Relaxed structures from a DFT study of these cases:
- tetrakis(ethylmethylamido)hafnium adsorbed on a full inhibitor layer of acetic acid (bound by AcOH → C2H3O2* + ½ H2; 7.6 per nm²) on bare Ru(0001)
- the reaction Hf(NEtMe)4 → C12H31HfN4* + H* (by C-H scission; Hf(NEtMe)4 = tetrakis(ethylmethylamido)hafnium) at a full inhibitor layer of acetic acid (bound by AcOH → C2H3O2* + ½ H2; 7.6 per nm²) on bare Ru(0001)
- the reaction Hf(NEtMe)4 → Hf(NEtMe)3* + NEtMe* (Hf(NEtMe)4 = tetrakis(ethylmethylamido)hafnium) at a full inhibitor layer of acetic acid (bound by AcOH → C2H3O2* + ½ H2; 7.6 per nm²) on bare Ru(0001)
- the reaction [C2H3O2]* + Hf(NEtMe)4 → NEtMe* + [C2H3O2]Hf(NEtMe)3* (Hf(NEtMe)4 = tetrakis(ethylmethylamido)hafnium) at a full inhibitor layer of acetic acid (bound by AcOH → C2H3O2* + ½ H2; 7.6 per nm²) on bare Ru(0001)
- tetrakis(ethylmethylamido)hafnium adsorbed on a full inhibitor layer of acetic acid (bound by AcOH → C2H3O2* + ½ H2; 7.6 per nm²), less one molecule per cell, on bare Ru(0001)
- the reaction Hf(NEtMe)4 → C12H31HfN4* + H* (by C-H scission; Hf(NEtMe)4 = tetrakis(ethylmethylamido)hafnium) at a full inhibitor layer of acetic acid (bound by AcOH → C2H3O2* + ½ H2; 7.6 per nm²), less one molecule per cell, on bare Ru(0001)
- the reaction [C2H3O2]* + Hf(NEtMe)4 → NEtMe* + [C2H3O2]Hf(NEtMe)3* (Hf(NEtMe)4 = tetrakis(ethylmethylamido)hafnium) at a full inhibitor layer of acetic acid (bound by AcOH → C2H3O2* + ½ H2; 7.6 per nm²), less one molecule per cell, on bare Ru(0001)
- the reaction Hf(NEtMe)4 → Hf(NEtMe)3* + NEtMe* (Hf(NEtMe)4 = tetrakis(ethylmethylamido)hafnium) at a full inhibitor layer of acetic acid (bound by AcOH → C2H3O2* + ½ H2; 7.6 per nm²), less one molecule per cell, on bare Ru(0001)

They can include metastable forms and reference structures, such as a clean host or a free molecule. Learned potentials proposed many of the starting structures, and made any amorphous part.

A slab (C34H65HfN4O22Ru100), relaxed in r2SCAN+rVV10 with the first 50 atoms held:
226
Lattice="13.485 0 0 -6.7425 11.6784 0 0 0 32.5" pbc="T T F"
Ru 0 1.557 6
Ru 2.697 1.557 6
Ru 5.394 1.557 6
Ru 8.091 1.557 6
Ru 10.788 1.557 6
Ru -1.349 3.893 6
Ru 1.348 3.893 6
Ru 4.045 3.893 6
Ru 6.742 3.893 6
Ru 9.439 3.893 6
Ru -2.697 6.229 6
Ru 0 6.229 6
Ru 2.697 6.229 6
Ru 5.394 6.229 6
Ru 8.091 6.229 6
Ru -4.046 8.564 6
Ru -1.349 8.564 6
Ru 1.348 8.564 6
Ru 4.045 8.564 6
Ru 6.742 8.564 6
Ru -5.394 10.9 6
Ru -2.697 10.9 6
Ru 0 10.9 6
Ru 2.697 10.9 6
Ru 5.394 10.9 6
Ru 1.348 0.779 8.126
Ru 4.045 0.779 8.126
Ru 6.742 0.779 8.126
Ru 9.439 0.779 8.126
Ru 12.136 0.779 8.126
Ru 0 3.114 8.126
Ru 2.697 3.114 8.126
Ru 5.394 3.114 8.126
Ru 8.091 3.114 8.126
Ru 10.788 3.114 8.126
Ru -1.349 5.45 8.126
Ru 1.348 5.45 8.126
Ru 4.045 5.45 8.126
Ru 6.742 5.45 8.126
Ru 9.439 5.45 8.126
Ru -2.697 7.786 8.126
Ru 0 7.786 8.126
Ru 2.697 7.786 8.126
Ru 5.394 7.786 8.126
Ru 8.091 7.786 8.126
Ru -4.046 10.121 8.126
Ru -1.349 10.121 8.126
Ru 1.348 10.121 8.126
Ru 4.045 10.121 8.126
Ru 6.742 10.121 8.126
Ru 8.094 1.55 10.248
Ru 0.008 1.565 10.238
Ru 4.052 3.888 10.243
Ru 2.69 6.223 10.238
Ru 5.398 6.223 10.239
Ru 1.349 8.564 10.249
Ru 4.041 8.566 10.236
Ru 6.746 8.562 10.249
Ru -5.389 10.894 10.237
Ru 5.393 10.91 10.231
Ru 2.706 1.554 10.251
Ru 5.4 1.553 10.257
Ru 10.791 1.564 10.255
Ru -1.346 3.892 10.256
Ru 1.354 3.896 10.252
Ru 6.748 3.896 10.256
Ru 9.443 3.895 10.267
Ru -2.713 6.228 10.265
Ru -0.003 6.228 10.252
Ru 8.093 6.242 10.283
Ru -4.06 8.546 10.273
Ru -1.353 8.561 10.258
Ru -2.696 10.895 10.259
Ru -0.001 10.895 10.254
Ru 2.699 10.903 10.254
Ru 1.355 0.743 12.276
Ru 6.779 0.743 12.291
Ru 4.072 0.786 12.301
Ru 9.495 0.788 12.307
Ru 12.15 0.771 12.263
Ru 0.046 3.108 12.291
Ru 2.686 3.12 12.284
Ru 5.394 3.084 12.29
Ru 8.096 3.101 12.27
Ru 10.829 3.136 12.31
Ru -1.366 5.441 12.284
Ru 9.398 5.429 12.35
Ru 1.345 5.477 12.292
Ru 4.053 5.45 12.265
Ru 6.69 5.459 12.327
Ru -2.693 7.787 12.314
Ru 0.031 7.769 12.289
Ru 2.742 7.803 12.272
Ru 5.376 7.777 12.25
Ru -4.069 10.138 12.303
Ru -1.36 10.094 12.293
Ru 1.348 10.131 12.292
Ru 4.065 10.097 12.276
Ru 6.725 10.151 12.26
Ru 8.071 7.803 12.459
H 6.674 8.608 13.24
O 1.337 0.525 14.344
O 6.951 0.555 14.343
O 12.059 0.697 14.3
O 5.327 2.87 14.346
O 2.521 3.123 14.348
O 8.128 3.12 14.294
O -1.433 5.313 14.334
O 4.136 5.467 14.308
O 0.223 7.632 14.345
O 3.001 7.938 14.342
O -1.431 9.91 14.349
O 9.815 0.807 14.385
O 4.208 0.927 14.378
O 0.283 3.072 14.356
O 11.083 3.294 14.401
O 6.373 5.422 14.429
O 1.319 5.678 14.362
O -2.493 7.933 14.359
O 4.14 9.865 14.359
O 1.309 10.28 14.369
O -4.157 10.352 14.374
O 9.173 5.098 14.462
C 8.076 7.827 14.646
H 8.183 6.763 14.796
C 10.959 0.75 14.916
C 4.805 1.886 14.936
C 1.405 3.054 14.928
C -1.876 4.305 14.944
C 5.22 5.399 14.945
C 0.823 6.688 14.927
H -4.477 8.316 14.894
C -1.939 8.912 14.928
C 3.598 8.879 14.929
C -4.81 11.266 14.942
C 0.761 11.267 14.932
C 8.643 4.061 14.951
H 6.014 7.854 15.251
H 6.772 9.426 15.383
C 6.957 8.353 15.534
C 11.073 0.729 16.407
C 4.923 1.879 16.433
C 1.423 2.96 16.427
C 8.62 3.824 16.437
C -1.757 4.369 16.439
C 5.085 5.352 16.44
C 0.937 6.79 16.422
C 3.703 8.799 16.423
C -1.889 8.902 16.424
C -4.922 11.22 16.438
C 0.743 11.312 16.431
H 9.107 2.865 16.615
H 11.863 1.419 16.702
H 5.965 2.059 16.699
H 2.255 2.339 16.746
H -0.702 4.436 16.692
H 4.052 5.127 16.697
H 7.529 6.04 16.744
H 1.121 7.826 16.697
H 3.604 7.766 16.746
H -0.853 8.982 16.749
H 4.632 11.409 16.728
H 0.906 0.046 16.75
H 7.928 0.572 16.767
H 4.597 0.928 16.848
H 0.489 2.544 16.798
H 4.325 2.689 16.849
H 7.583 3.726 16.755
H 1.565 3.96 16.842
H -2.244 5.283 16.787
H 1.744 6.158 16.788
H -2.328 7.986 16.813
H 4.647 9.223 16.762
H -2.433 9.768 16.803
H -4.924 10.185 16.781
H -0.291 11.286 16.77
H 2.673 0.059 16.881
H 10.137 0.992 16.891
H 11.29 3.504 16.927
H 5.748 4.602 16.866
H 5.366 6.318 16.867
H -0.006 6.483 16.877
H 9.019 6.976 16.853
H 2.899 9.385 16.87
H 1.28 10.47 16.858
H 9.111 4.605 17.004
N 7.22 8.131 16.978
C 7.986 6.908 17.216
H 8.055 6.683 18.295
H -3.845 8.675 18.261
H 2.944 11.046 18.428
H 12.456 0.614 18.814
H 3.938 7.259 18.903
Hf 6.674 8.567 18.909
H 4.327 5.563 19.118
H -6.266 11.418 19.101
C -3.761 8.827 19.334
N 5.501 10.217 19.27
C 6.173 11.497 19.414
H -3.213 9.769 19.494
C 3.181 11.195 19.479
H 10.274 0.543 19.604
C 4.409 6.552 19.6
H -3.134 8.018 19.745
N 5.805 6.913 19.767
H 6.526 4.925 19.903
N -5.072 8.865 19.945
H 3.794 9.18 19.852
C 4.217 10.183 19.957
H 2.261 11.087 20.058
C 6.565 5.883 20.448
H 12.915 0.16 20.463
H 7.614 6.178 20.532
H 2.551 6.315 20.693
C 3.602 6.533 20.898
H 4.374 10.338 21.04
H 3.665 7.497 21.406
C -4.956 9.102 21.374
H 6.205 5.691 21.468
H -4.392 10.034 21.549
H 3.97 5.768 21.582
H 6.604 10.026 21.749
H -4.347 8.3 21.826
H 6.61 8.272 21.958
C 7.198 9.182 22.102
H 7.363 9.312 23.172
